Relaxed structures from a DFT study of the Si vacancy on Pd-terminated Fe2P-type Pd2Si(10-11)

They can include metastable forms and reference structures, such as a clean host or a free molecule. Learned potentials proposed many of the starting structures, and made any amorphous part.

A slab (Pd57Si29), relaxed in r2SCAN with the first 36 atoms held:
86
Lattice="9.7071 6.6082 0 -9.7071 6.6082 0 0 0 24" pbc="T T F"
Si -6.471 4.482 6.5
Si 0 4.482 6.5
Si 6.471 4.482 6.5
Pd -2.379 4.156 6.704
Pd 4.092 4.156 6.704
Pd 0.856 10.764 6.704
Pd -7.745 6.708 7.174
Pd -1.273 6.708 7.174
Pd 5.198 6.708 7.174
Pd 1.523 2.898 7.49
Pd -1.713 9.506 7.49
Pd 4.759 9.506 7.49
Pd -4.509 5.696 7.806
Pd 1.962 5.696 7.806
Pd -1.273 12.304 7.806
Pd -2.379 1.64 8.276
Pd -5.615 8.248 8.276
Pd 0.856 8.248 8.276
Si 0 1.314 8.48
Si -3.236 7.922 8.48
Si 3.236 7.922 8.48
Si -3.236 3.826 8.975
Pd -0.689 3.826 8.975
Si 3.236 3.826 8.975
Pd -3.925 10.434 8.975
Si 0 10.434 8.975
Pd 2.547 10.434 8.975
Si -6.471 6.338 9.469
Si 0 6.338 9.469
Si 6.471 6.338 9.469
Pd -2.379 6.011 9.673
Pd 4.092 6.011 9.673
Pd 0.856 12.619 9.673
Pd 1.962 1.955 10.143
Pd -1.273 8.563 10.143
Pd 5.198 8.563 10.143
Pd -4.945 4.761 10.43
Pd 1.529 4.766 10.424
Pd -1.697 11.376 10.43
Pd -1.299 0.947 10.805
Pd -4.521 7.559 10.794
Pd 1.935 7.562 10.8
Pd -2.394 3.521 11.322
Pd 4.085 3.505 11.317
Pd 0.842 10.137 11.262
Si -0.018 3.158 11.354
Si -3.233 9.777 11.375
Si 3.211 9.75 11.38
Pd -7.144 5.724 11.949
Pd 5.813 5.715 11.928
Si -3.25 5.714 11.966
Si 3.223 5.706 11.953
Pd -0.658 5.761 11.953
Si -0.014 12.299 11.992
Si -6.439 8.165 12.502
Si 6.506 8.162 12.484
Pd 0.85 1.294 12.602
Pd -2.397 7.885 12.596
Pd 4.107 7.856 12.593
Si 0.04 8.298 12.612
Pd -4.668 3.906 13.032
Pd 1.828 3.92 13.032
Pd -1.349 10.452 13.038
Pd -4.903 6.627 13.565
Pd 1.601 6.648 13.55
Pd 8.042 6.625 13.558
Pd 2.049 9.432 13.695
Pd -1.223 2.784 13.841
Pd -4.45 9.377 13.839
Pd 0.771 11.948 14.248
Si -6.599 5.018 14.333
Si -0.082 5.031 14.304
Si 6.469 4.962 14.322
Pd -2.474 5.261 14.297
Pd 4.065 5.276 14.251
Pd -0.731 7.417 14.751
Pd 5.724 7.444 14.847
Si -3.291 3.092 14.931
Pd -7.193 7.481 14.857
Si -3.121 7.594 14.923
Si 3.314 7.635 14.921
Si 0.115 0.979 14.952
Si 3.205 3.149 14.953
Pd 0.931 3.165 15.487
Pd -2.253 9.71 15.467
Pd 4.141 9.774 15.491

A slab (Pd57Si29), relaxed in r2SCAN with the first 36 atoms held:
86
Lattice="9.7071 6.6082 0 -9.7071 6.6082 0 0 0 24" pbc="T T F"
Si -6.471 4.482 6.5
Si 0 4.482 6.5
Si 6.471 4.482 6.5
Pd -2.379 4.156 6.704
Pd 4.092 4.156 6.704
Pd 0.856 10.764 6.704
Pd -7.745 6.708 7.174
Pd -1.273 6.708 7.174
Pd 5.198 6.708 7.174
Pd 1.523 2.898 7.49
Pd -1.713 9.506 7.49
Pd 4.759 9.506 7.49
Pd -4.509 5.696 7.806
Pd 1.962 5.696 7.806
Pd -1.273 12.304 7.806
Pd -2.379 1.64 8.276
Pd -5.615 8.248 8.276
Pd 0.856 8.248 8.276
Si 0 1.314 8.48
Si -3.236 7.922 8.48
Si 3.236 7.922 8.48
Si -3.236 3.826 8.975
Pd -0.689 3.826 8.975
Si 3.236 3.826 8.975
Pd -3.925 10.434 8.975
Si 0 10.434 8.975
Pd 2.547 10.434 8.975
Si -6.471 6.338 9.469
Si 0 6.338 9.469
Si 6.471 6.338 9.469
Pd -2.379 6.011 9.673
Pd 4.092 6.011 9.673
Pd 0.856 12.619 9.673
Pd 1.962 1.955 10.143
Pd -1.273 8.563 10.143
Pd 5.198 8.563 10.143
Pd -4.951 4.769 10.43
Pd 1.538 4.77 10.422
Pd -1.697 11.388 10.448
Pd -1.225 1.008 10.722
Pd -4.472 7.586 10.793
Pd 1.936 7.569 10.815
Pd -2.401 3.547 11.307
Pd 0.806 10.134 11.302
Si -0.01 3.184 11.379
Pd 4.105 3.496 11.351
Si -3.215 9.78 11.425
Si 3.192 9.764 11.395
Pd 5.788 5.725 11.9
Pd -7.15 5.718 11.953
Si -3.251 5.736 11.966
Pd -0.643 5.729 11.962
Si 3.226 5.71 11.96
Si 0.003 12.314 11.964
Si 6.464 8.2 12.377
Si -6.467 8.151 12.451
Pd 0.849 1.304 12.621
Pd -2.349 7.88 12.614
Pd 4.107 7.868 12.612
Si 0.052 8.294 12.662
Pd -4.674 3.941 13.037
Pd 1.858 3.926 13.034
Pd -1.457 10.478 13.13
Pd 8.017 6.72 13.326
Pd -4.917 6.69 13.551
Pd 1.616 6.65 13.584
Pd 2.059 9.431 13.715
Pd -1.185 2.826 13.819
Pd -4.188 9.476 13.997
Pd 0.755 11.932 14.207
Si -6.603 5.03 14.334
Si -0.061 5.031 14.339
Pd -2.475 5.26 14.282
Pd 4.087 5.263 14.251
Si 6.521 5.078 14.378
Si 3.29 3.055 14.848
Pd -0.742 7.377 14.791
Si -3.265 3.082 14.891
Pd -7.237 7.435 14.853
Pd 5.75 7.44 14.851
Si -3.093 7.55 14.903
Si 3.34 7.639 14.94
Si 0.027 0.952 15.015
Pd 0.985 3.137 15.46
Pd 4.171 9.786 15.488
Pd 8.246 5.857 15.834

A slab (Pd57Si29), relaxed in r2SCAN with the first 36 atoms held:
86
Lattice="9.7071 6.6082 0 -9.7071 6.6082 0 0 0 24" pbc="T T F"
Si -6.471 4.482 6.5
Si 0 4.482 6.5
Si 6.471 4.482 6.5
Pd -2.379 4.156 6.704
Pd 4.092 4.156 6.704
Pd 0.856 10.764 6.704
Pd -7.745 6.708 7.174
Pd -1.273 6.708 7.174
Pd 5.198 6.708 7.174
Pd 1.523 2.898 7.49
Pd -1.713 9.506 7.49
Pd 4.759 9.506 7.49
Pd -4.509 5.696 7.806
Pd 1.962 5.696 7.806
Pd -1.273 12.304 7.806
Pd -2.379 1.64 8.276
Pd -5.615 8.248 8.276
Pd 0.856 8.248 8.276
Si 0 1.314 8.48
Si -3.236 7.922 8.48
Si 3.236 7.922 8.48
Si -3.236 3.826 8.975
Pd -0.689 3.826 8.975
Si 3.236 3.826 8.975
Pd -3.925 10.434 8.975
Si 0 10.434 8.975
Pd 2.547 10.434 8.975
Si -6.471 6.338 9.469
Si 0 6.338 9.469
Si 6.471 6.338 9.469
Pd -2.379 6.011 9.673
Pd 4.092 6.011 9.673
Pd 0.856 12.619 9.673
Pd 1.962 1.955 10.143
Pd -1.273 8.563 10.143
Pd 5.198 8.563 10.143
Pd -4.942 4.769 10.426
Pd 1.54 4.777 10.423
Pd -1.702 11.381 10.424
Pd -1.275 0.968 10.796
Pd -4.51 7.575 10.8
Pd 1.985 7.597 10.771
Pd -2.417 3.51 11.338
Pd 4.089 3.541 11.341
Pd 0.852 10.143 11.278
Si -0.027 3.176 11.367
Si 3.237 9.745 11.364
Si -3.24 9.767 11.37
Pd -0.689 5.719 11.927
Pd -7.128 5.79 11.938
Pd 5.833 5.792 11.925
Si -3.251 5.734 11.966
Si 3.224 5.777 11.97
Si 0.016 12.343 11.963
Si -6.438 8.199 12.51
Si 0.056 8.209 12.507
Si 6.482 8.179 12.506
Pd 0.85 1.312 12.622
Pd -2.353 7.908 12.628
Pd 4.08 7.896 12.656
Pd -4.689 3.942 13.041
Pd 1.807 3.942 13.026
Pd -1.358 10.536 13.015
Pd 1.564 6.683 13.482
Pd -4.866 6.677 13.565
Pd 8.089 6.653 13.554
Pd 2.104 9.499 13.727
Pd -1.228 2.811 13.863
Pd -4.409 9.392 13.886
Pd 4.077 5.249 14.171
Si 6.439 5.01 14.275
Si -0.047 5.063 14.319
Pd -2.447 5.301 14.267
Pd 0.806 11.916 14.308
Si -6.515 5.074 14.357
Pd 5.769 7.478 14.752
Si 3.208 3.149 14.917
Si -3.33 3.154 14.931
Pd -0.707 7.417 14.898
Pd -7.189 7.473 14.86
Si 0.068 9.659 14.867
Si 0.13 1.025 14.971
Si -3.086 7.604 14.991
Pd 0.955 3.201 15.497
Pd -2.206 9.788 15.468
Pd 4.14 9.801 15.492

A slab (Pd57Si29), relaxed in r2SCAN with the first 36 atoms held:
86
Lattice="9.7071 6.6082 0 -9.7071 6.6082 0 0 0 24" pbc="T T F"
Si -6.471 4.482 6.5
Si 0 4.482 6.5
Si 6.471 4.482 6.5
Pd -2.379 4.156 6.704
Pd 4.092 4.156 6.704
Pd 0.856 10.764 6.704
Pd -7.745 6.708 7.174
Pd -1.273 6.708 7.174
Pd 5.198 6.708 7.174
Pd 1.523 2.898 7.49
Pd -1.713 9.506 7.49
Pd 4.759 9.506 7.49
Pd -4.509 5.696 7.806
Pd 1.962 5.696 7.806
Pd -1.273 12.304 7.806
Pd -2.379 1.64 8.276
Pd -5.615 8.248 8.276
Pd 0.856 8.248 8.276
Si 0 1.314 8.48
Si -3.236 7.922 8.48
Si 3.236 7.922 8.48
Si -3.236 3.826 8.975
Pd -0.689 3.826 8.975
Si 3.236 3.826 8.975
Pd -3.925 10.434 8.975
Si 0 10.434 8.975
Pd 2.547 10.434 8.975
Si -6.471 6.338 9.469
Si 0 6.338 9.469
Si 6.471 6.338 9.469
Pd -2.379 6.011 9.673
Pd 4.092 6.011 9.673
Pd 0.856 12.619 9.673
Pd 1.962 1.955 10.143
Pd -1.273 8.563 10.143
Pd 5.198 8.563 10.143
Pd -4.935 4.765 10.445
Pd 1.523 4.761 10.432
Pd -1.7 11.385 10.437
Pd -1.298 0.969 10.823
Pd -4.548 7.539 10.816
Pd 1.974 7.556 10.793
Pd 0.837 10.124 11.195
Pd -2.43 3.547 11.302
Pd 4.065 3.493 11.327
Si 3.276 9.703 11.277
Si -0.041 3.154 11.392
Si -3.247 9.796 11.385
Pd -0.67 5.768 11.935
Pd 5.822 5.645 11.967
Pd -7.131 5.714 11.968
Si -3.284 5.697 12.015
Si 3.232 5.687 11.972
Si 0.018 12.306 11.982
Si -6.435 8.144 12.494
Si 0.025 8.218 12.478
Pd 0.876 1.255 12.603
Pd 4.155 7.817 12.58
Pd -2.397 7.927 12.607
Si 6.529 8.313 12.671
Pd 1.796 3.933 13.039
Pd -1.252 10.489 13.049
Pd -4.7 3.857 13.145
Pd 2.178 9.494 13.446
Pd 1.589 6.687 13.535
Pd 8.066 6.637 13.571
Pd -4.883 6.662 13.608
Pd -1.176 2.839 13.699
Pd -4.433 9.443 13.886
Pd -2.441 5.376 14.226
Si 6.394 5.049 14.34
Si -0.102 5.062 14.319
Pd 3.98 5.312 14.32
Pd 0.854 11.907 14.334
Si -6.455 5.031 14.425
Pd 5.709 7.442 14.794
Pd -0.682 7.517 14.833
Si 0.081 1.051 14.933
Si 3.181 3.141 14.936
Pd -7.214 7.492 14.871
Si 3.334 7.772 14.901
Si -3.08 7.648 14.964
Si 0.199 9.717 15.079
Pd 0.904 3.204 15.497
Pd -2.176 9.817 15.461
Pd 2.487 9.839 15.966

A slab (Pd57Si29), relaxed in r2SCAN with the first 36 atoms held:
86
Lattice="9.7071 6.6082 0 -9.7071 6.6082 0 0 0 24" pbc="T T F"
Si -6.471 4.482 6.5
Si 0 4.482 6.5
Si 6.471 4.482 6.5
Pd -2.379 4.156 6.704
Pd 4.092 4.156 6.704
Pd 0.856 10.764 6.704
Pd -7.745 6.708 7.174
Pd -1.273 6.708 7.174
Pd 5.198 6.708 7.174
Pd 1.523 2.898 7.49
Pd -1.713 9.506 7.49
Pd 4.759 9.506 7.49
Pd -4.509 5.696 7.806
Pd 1.962 5.696 7.806
Pd -1.273 12.304 7.806
Pd -2.379 1.64 8.276
Pd -5.615 8.248 8.276
Pd 0.856 8.248 8.276
Si 0 1.314 8.48
Si -3.236 7.922 8.48
Si 3.236 7.922 8.48
Si -3.236 3.826 8.975
Pd -0.689 3.826 8.975
Si 3.236 3.826 8.975
Pd -3.925 10.434 8.975
Si 0 10.434 8.975
Pd 2.547 10.434 8.975
Si -6.471 6.338 9.469
Si 0 6.338 9.469
Si 6.471 6.338 9.469
Pd -2.379 6.011 9.673
Pd 4.092 6.011 9.673
Pd 0.856 12.619 9.673
Pd 1.962 1.955 10.143
Pd -1.273 8.563 10.143
Pd 5.198 8.563 10.143
Pd -4.932 4.76 10.416
Pd 1.528 4.769 10.438
Pd -1.701 11.379 10.422
Pd -1.298 0.95 10.805
Pd -4.524 7.55 10.789
Pd 1.967 7.583 10.78
Pd -2.386 3.526 11.335
Pd 4.078 3.495 11.321
Pd 0.839 10.145 11.282
Si -0.017 3.161 11.374
Si -3.249 9.772 11.354
Si 3.22 9.825 11.443
Pd 5.817 5.719 11.945
Pd -7.099 5.789 11.894
Pd -0.686 5.763 11.93
Si -3.285 5.72 11.983
Si 3.239 5.706 11.953
Si 0.022 12.332 11.974
Si -6.429 8.125 12.491
Si 0.039 8.208 12.482
Si 6.509 8.188 12.509
Pd 0.841 1.295 12.618
Pd -2.384 7.921 12.606
Pd 4.1 7.871 12.58
Pd -4.664 3.911 13.034
Pd 1.85 3.91 13.049
Pd -1.381 10.538 13.025
Pd 1.577 6.628 13.519
Pd -4.867 6.654 13.569
Pd 8.072 6.653 13.569
Pd 2.018 9.373 13.731
Pd -1.259 2.788 13.902
Pd -4.47 9.431 13.878
Pd 0.861 11.964 14.218
Si -0.082 5.019 14.264
Si 6.413 5.043 14.331
Pd -2.448 5.323 14.281
Pd 4.038 5.344 14.285
Pd -0.697 7.519 14.81
Pd 5.748 7.514 14.819
Pd -7.133 7.635 14.789
Si -3.12 7.627 14.939
Si 3.329 7.627 14.914
Si 0.175 1.017 14.959
Si -3.361 3.218 14.957
Si 3.205 3.245 15.037
Si 0.063 9.828 14.955
Pd 0.918 3.229 15.529
Pd 4.085 9.742 15.483
Pd -2.245 9.795 15.473

A slab (Pd57Si29), relaxed in r2SCAN with the first 36 atoms held:
86
Lattice="9.7071 6.6082 0 -9.7071 6.6082 0 0 0 24" pbc="T T F"
Si -6.471 4.482 6.5
Si 0 4.482 6.5
Si 6.471 4.482 6.5
Pd -2.379 4.156 6.704
Pd 4.092 4.156 6.704
Pd 0.856 10.764 6.704
Pd -7.745 6.708 7.174
Pd -1.273 6.708 7.174
Pd 5.198 6.708 7.174
Pd 1.523 2.898 7.49
Pd -1.713 9.506 7.49
Pd 4.759 9.506 7.49
Pd -4.509 5.696 7.806
Pd 1.962 5.696 7.806
Pd -1.273 12.304 7.806
Pd -2.379 1.64 8.276
Pd -5.615 8.248 8.276
Pd 0.856 8.248 8.276
Si 0 1.314 8.48
Si -3.236 7.922 8.48
Si 3.236 7.922 8.48
Si -3.236 3.826 8.975
Pd -0.689 3.826 8.975
Si 3.236 3.826 8.975
Pd -3.925 10.434 8.975
Si 0 10.434 8.975
Pd 2.547 10.434 8.975
Si -6.471 6.338 9.469
Si 0 6.338 9.469
Si 6.471 6.338 9.469
Pd -2.379 6.011 9.673
Pd 4.092 6.011 9.673
Pd 0.856 12.619 9.673
Pd 1.962 1.955 10.143
Pd -1.273 8.563 10.143
Pd 5.198 8.563 10.143
Pd -4.931 4.764 10.422
Pd 1.521 4.765 10.436
Pd -1.695 11.383 10.44
Pd -1.276 0.966 10.797
Pd -4.517 7.566 10.777
Pd 1.967 7.575 10.779
Pd -2.403 3.541 11.344
Pd 4.06 3.504 11.338
Pd 0.849 10.138 11.267
Si -0.023 3.169 11.382
Si -3.261 9.797 11.362
Si 3.231 9.798 11.422
Pd 5.815 5.699 11.939
Pd -7.106 5.761 11.908
Pd -0.685 5.802 11.943
Si -3.299 5.733 11.985
Si 3.211 5.716 11.958
Si 0.034 12.33 11.977
Si -6.429 8.114 12.46
Si 0.021 8.235 12.477
Si 6.517 8.167 12.473
Pd 0.86 1.288 12.61
Pd -2.413 7.948 12.604
Pd 4.125 7.863 12.587
Pd -4.728 3.914 13.076
Pd 1.804 3.961 13.073
Pd -1.297 10.512 13.05
Pd 1.591 6.716 13.532
Pd -4.893 6.648 13.552
Pd 8.061 6.663 13.564
Pd 2.186 9.534 13.695
Pd -1.171 2.829 13.827
Pd -4.52 9.425 13.921
Pd 0.851 12.014 14.238
Si 6.422 5.004 14.304
Si -0.085 5.087 14.297
Pd -2.483 5.294 14.255
Pd 4.043 5.374 14.262
Si -3.337 3.147 14.812
Pd -0.77 7.462 14.783
Pd 5.737 7.522 14.846
Pd -7.119 7.731 14.776
Si -3.168 7.613 14.931
Si 3.4 7.739 14.916
Si 0.186 1.058 14.955
Si 0.136 9.832 14.991
Si 3.175 3.34 15.085
Pd -2.226 9.769 15.459
Pd 0.895 3.28 15.57
Pd 1.486 8.259 16.072

A slab (Pd57Si29), relaxed in r2SCAN with the first 36 atoms held:
86
Lattice="9.7071 6.6082 0 -9.7071 6.6082 0 0 0 24" pbc="T T F"
Si -6.471 4.482 6.5
Si 0 4.482 6.5
Si 6.471 4.482 6.5
Pd -2.379 4.156 6.704
Pd 4.092 4.156 6.704
Pd 0.856 10.764 6.704
Pd -7.745 6.708 7.174
Pd -1.273 6.708 7.174
Pd 5.198 6.708 7.174
Pd 1.523 2.898 7.49
Pd -1.713 9.506 7.49
Pd 4.759 9.506 7.49
Pd -4.509 5.696 7.806
Pd 1.962 5.696 7.806
Pd -1.273 12.304 7.806
Pd -2.379 1.64 8.276
Pd -5.615 8.248 8.276
Pd 0.856 8.248 8.276
Si 0 1.314 8.48
Si -3.236 7.922 8.48
Si 3.236 7.922 8.48
Si -3.236 3.826 8.975
Pd -0.689 3.826 8.975
Si 3.236 3.826 8.975
Pd -3.925 10.434 8.975
Si 0 10.434 8.975
Pd 2.547 10.434 8.975
Si -6.471 6.338 9.469
Si 0 6.338 9.469
Si 6.471 6.338 9.469
Pd -2.379 6.011 9.673
Pd 4.092 6.011 9.673
Pd 0.856 12.619 9.673
Pd 1.962 1.955 10.143
Pd -1.273 8.563 10.143
Pd 5.198 8.563 10.143
Pd -4.941 4.8 10.427
Pd 1.543 4.779 10.405
Pd -1.714 11.357 10.472
Pd -1.279 0.97 10.776
Pd -4.398 7.645 10.771
Pd 2.036 7.607 10.763
Pd -2.423 3.537 11.293
Pd 4.136 3.539 11.333
Pd 0.815 10.145 11.289
Si -0.024 3.211 11.421
Si 3.222 9.812 11.403
Si -3.196 9.744 11.495
Pd -0.64 5.671 11.936
Pd 5.806 5.855 11.89
Pd -7.157 5.712 11.97
Si 3.233 5.74 11.958
Si -3.244 5.762 11.982
Si -0.036 12.331 11.988
Si 0.055 8.113 12.251
Si -6.453 8.204 12.434
Si 6.486 8.256 12.531
Pd 0.851 1.292 12.586
Pd -2.272 7.828 12.71
Pd 4.08 7.936 12.661
Pd 1.869 3.916 12.991
Pd -4.642 3.989 13.054
Pd -1.417 10.554 13.193
Pd 1.549 6.712 13.49
Pd -4.879 6.786 13.466
Pd 8.057 6.729 13.553
Pd -1.175 2.848 13.783
Pd 2.072 9.593 13.752
Pd -4.169 9.578 13.906
Si 6.397 5.16 14.235
Pd -2.423 5.328 14.226
Pd 4.006 5.358 14.262
Pd 0.782 12.018 14.323
Si -6.483 5.167 14.362
Si -0.609 6.746 14.565
Si 3.316 3.127 14.785
Pd -7.177 7.509 14.809
Si -3.213 3.17 14.949
Pd 5.722 7.511 14.891
Si 0.123 1.098 14.95
Si 3.286 7.666 15.023
Si -0.003 9.915 15.071
Pd -1.845 8.59 15.301
Pd 1.029 3.188 15.446
Pd 4.187 9.843 15.489
Pd 1.018 7.983 15.847

A slab (Pd57Si29), relaxed in r2SCAN with the first 36 atoms held:
86
Lattice="9.7071 6.6082 0 -9.7071 6.6082 0 0 0 24" pbc="T T F"
Si -6.471 4.482 6.5
Si 0 4.482 6.5
Si 6.471 4.482 6.5
Pd -2.379 4.156 6.704
Pd 4.092 4.156 6.704
Pd 0.856 10.764 6.704
Pd -7.745 6.708 7.174
Pd -1.273 6.708 7.174
Pd 5.198 6.708 7.174
Pd 1.523 2.898 7.49
Pd -1.713 9.506 7.49
Pd 4.759 9.506 7.49
Pd -4.509 5.696 7.806
Pd 1.962 5.696 7.806
Pd -1.273 12.304 7.806
Pd -2.379 1.64 8.276
Pd -5.615 8.248 8.276
Pd 0.856 8.248 8.276
Si 0 1.314 8.48
Si -3.236 7.922 8.48
Si 3.236 7.922 8.48
Si -3.236 3.826 8.975
Pd -0.689 3.826 8.975
Si 3.236 3.826 8.975
Pd -3.925 10.434 8.975
Si 0 10.434 8.975
Pd 2.547 10.434 8.975
Si -6.471 6.338 9.469
Si 0 6.338 9.469
Si 6.471 6.338 9.469
Pd -2.379 6.011 9.673
Pd 4.092 6.011 9.673
Pd 0.856 12.619 9.673
Pd 1.962 1.955 10.143
Pd -1.273 8.563 10.143
Pd 5.198 8.563 10.143
Pd -4.932 4.771 10.421
Pd 1.543 4.778 10.424
Pd -1.721 11.369 10.461
Pd -1.244 0.995 10.745
Pd -4.485 7.594 10.765
Pd 1.947 7.587 10.819
Pd -2.378 3.548 11.324
Pd 4.111 3.528 11.293
Si 0.005 3.171 11.378
Si -3.221 9.725 11.407
Si 3.193 9.804 11.38
Pd 0.806 10.144 11.373
Pd -7.139 5.756 11.899
Pd -0.63 5.764 11.921
Pd 5.777 5.821 11.921
Si -0.026 12.37 11.923
Si 3.245 5.741 11.973
Si -3.245 5.768 11.972
Si -6.43 8.207 12.495
Si 0.017 8.164 12.471
Si 6.447 8.237 12.451
Pd 0.863 1.314 12.649
Pd -2.38 7.858 12.634
Pd 4.048 7.951 12.646
Pd 1.918 3.904 13.009
Pd -4.631 3.964 13.027
Pd -1.499 10.514 13.169
Pd 8.027 6.737 13.403
Pd -4.893 6.723 13.483
Pd 1.587 6.603 13.582
Pd -4.21 9.583 13.796
Pd -1.203 2.782 13.917
Pd 1.883 9.352 13.945
Pd 0.86 11.922 14.132
Si -0.014 4.939 14.249
Pd -2.349 5.287 14.188
Si -6.492 5.056 14.275
Pd 4.033 5.308 14.327
Si 6.415 5.134 14.359
Pd -0.659 7.74 14.715
Si 3.357 3.004 14.827
Si -3.272 3.184 14.931
Pd -7.189 7.399 14.884
Pd 5.754 7.493 14.852
Si 0.078 0.902 15.043
Si 3.336 7.621 14.985
Si -0.149 9.968 15.135
Pd 1.043 3.111 15.435
Pd 4.169 9.807 15.463
Pd -1.345 11.973 15.721

A slab (Pd57Si29), relaxed in r2SCAN with the first 36 atoms held:
86
Lattice="9.7071 6.6082 0 -9.7071 6.6082 0 0 0 24" pbc="T T F"
Si -6.471 4.482 6.5
Si 0 4.482 6.5
Si 6.471 4.482 6.5
Pd -2.379 4.156 6.704
Pd 4.092 4.156 6.704
Pd 0.856 10.764 6.704
Pd -7.745 6.708 7.174
Pd -1.273 6.708 7.174
Pd 5.198 6.708 7.174
Pd 1.523 2.898 7.49
Pd -1.713 9.506 7.49
Pd 4.759 9.506 7.49
Pd -4.509 5.696 7.806
Pd 1.962 5.696 7.806
Pd -1.273 12.304 7.806
Pd -2.379 1.64 8.276
Pd -5.615 8.248 8.276
Pd 0.856 8.248 8.276
Si 0 1.314 8.48
Si -3.236 7.922 8.48
Si 3.236 7.922 8.48
Si -3.236 3.826 8.975
Pd -0.689 3.826 8.975
Si 3.236 3.826 8.975
Pd -3.925 10.434 8.975
Si 0 10.434 8.975
Pd 2.547 10.434 8.975
Si -6.471 6.338 9.469
Si 0 6.338 9.469
Si 6.471 6.338 9.469
Pd -2.379 6.011 9.673
Pd 4.092 6.011 9.673
Pd 0.856 12.619 9.673
Pd 1.962 1.955 10.143
Pd -1.273 8.563 10.143
Pd 5.198 8.563 10.143
Pd -4.925 4.796 10.439
Pd 1.529 4.771 10.431
Pd -1.71 11.371 10.444
Pd -1.276 0.971 10.801
Pd -4.411 7.64 10.781
Pd 1.964 7.571 10.812
Pd 0.856 10.152 11.238
Pd 4.111 3.53 11.265
Si -0.024 3.174 11.362
Pd -2.403 3.539 11.373
Si 3.234 9.77 11.355
Si -3.194 9.752 11.455
Pd -7.151 5.803 11.919
Pd -0.663 5.834 11.901
Pd 5.811 5.771 11.92
Si 3.245 5.743 11.967
Si -3.233 5.815 11.977
Si 0.01 12.359 11.957
Si -6.433 8.223 12.516
Si 0.025 8.229 12.455
Si 6.505 8.157 12.507
Pd 4.088 7.888 12.64
Pd 0.838 1.349 12.651
Pd -2.313 7.908 12.794
Pd 1.976 3.91 13.01
Pd -1.248 10.476 13.05
Pd -4.746 3.961 13.052
Pd -4.884 6.708 13.471
Pd 1.469 6.634 13.576
Pd 8.059 6.594 13.552
Pd -4.39 9.471 13.736
Pd 2.026 9.463 13.655
Pd -1.343 2.66 14.01
Si -0.068 4.771 14.021
Pd -2.389 5.181 14.124
Si 6.461 4.992 14.323
Si -6.502 5.12 14.346
Pd 4.063 5.314 14.298
Pd 0.829 11.961 14.265
Si 3.316 3.08 14.941
Pd -7.165 7.448 14.888
Pd 5.749 7.491 14.86
Si 0.124 0.955 15.022
Si -3.403 3.194 14.991
Si 3.316 7.561 14.992
Si 0.013 9.858 15.063
Pd 1.004 3.138 15.409
Pd -2.276 9.697 15.403
Pd 4.05 9.77 15.512
Pd 1.26 8.155 15.971

A slab (Pd57Si29), relaxed in r2SCAN with the first 36 atoms held:
86
Lattice="9.7071 6.6082 0 -9.7071 6.6082 0 0 0 24" pbc="T T F"
Si -6.471 4.482 6.5
Si 0 4.482 6.5
Si 6.471 4.482 6.5
Pd -2.379 4.156 6.704
Pd 4.092 4.156 6.704
Pd 0.856 10.764 6.704
Pd -7.745 6.708 7.174
Pd -1.273 6.708 7.174
Pd 5.198 6.708 7.174
Pd 1.523 2.898 7.49
Pd -1.713 9.506 7.49
Pd 4.759 9.506 7.49
Pd -4.509 5.696 7.806
Pd 1.962 5.696 7.806
Pd -1.273 12.304 7.806
Pd -2.379 1.64 8.276
Pd -5.615 8.248 8.276
Pd 0.856 8.248 8.276
Si 0 1.314 8.48
Si -3.236 7.922 8.48
Si 3.236 7.922 8.48
Si -3.236 3.826 8.975
Pd -0.689 3.826 8.975
Si 3.236 3.826 8.975
Pd -3.925 10.434 8.975
Si 0 10.434 8.975
Pd 2.547 10.434 8.975
Si -6.471 6.338 9.469
Si 0 6.338 9.469
Si 6.471 6.338 9.469
Pd -2.379 6.011 9.673
Pd 4.092 6.011 9.673
Pd 0.856 12.619 9.673
Pd 1.962 1.955 10.143
Pd -1.273 8.563 10.143
Pd 5.198 8.563 10.143
Pd -4.925 4.771 10.414
Pd 1.54 4.791 10.448
Pd -1.703 11.38 10.465
Pd -1.258 0.978 10.806
Pd -4.534 7.555 10.829
Pd 2.075 7.615 10.803
Pd 0.861 10.125 11.193
Si -0.011 3.158 11.344
Pd -2.445 3.544 11.292
Si 3.26 9.728 11.342
Pd 4.093 3.536 11.352
Si -3.241 9.765 11.358
Pd -0.706 5.737 11.934
Pd 5.818 5.809 11.895
Pd -7.114 5.731 11.959
Si -3.279 5.717 12.016
Si 3.247 5.766 11.997
Si 0.04 12.305 11.988
Si 6.513 8.16 12.364
Si -6.437 8.183 12.503
Si 0.042 8.174 12.465
Pd 0.875 1.236 12.588
Pd -2.396 7.947 12.643
Pd 4.169 7.883 12.831
Pd 1.821 3.9 13.061
Pd -4.941 3.996 13.089
Pd -1.146 10.466 13.078
Pd 1.567 6.631 13.47
Pd -0.999 2.97 13.612
Pd 7.98 6.648 13.581
Pd -4.878 6.681 13.618
Pd 1.986 9.431 13.581
Si 6.486 4.767 14.007
Pd -4.541 9.331 14.009
Pd 4.152 5.25 14.171
Pd -2.463 5.319 14.25
Si -0.079 5.123 14.355
Pd 0.81 12.021 14.354
Si -6.51 5.232 14.548
Pd 6.29 8.778 14.604
Pd -0.678 7.508 14.839
Si 0.03 1.142 14.911
Pd -7.233 7.635 14.853
Si -3.083 7.571 15.01
Si 4.028 9.192 14.96
Si 3.144 3.299 15.081
Si 0.151 9.773 15.151
Pd -2.208 9.749 15.456
Pd 0.87 3.278 15.581
Pd 2.323 10.294 16.128
